Relaxed crystal structures

SiC (F-43m), relaxed in PBE:
{"group": "F-43m", "cell": {"a": 4.38}, "sites": [["Si", "4a", 0, 0, 0], ["C", "4c", 0.25, 0.25, 0.25]]}

SiC (P63mc), relaxed in PBE:
{"group": "P6_3mc", "cell": {"a": 3.095, "c": 15.185}, "sites": [["Si", "2a", 0, 0, 0], ["C", "2a", 0, 0, 0.1253], ["Si", "2b", "1/3", "2/3", 0.1667], ["C", "2b", "1/3", "2/3", 0.2917], ["Si", "2b", "1/3", "2/3", 0.8332], ["C", "2b", "1/3", "2/3", 0.9582]]}
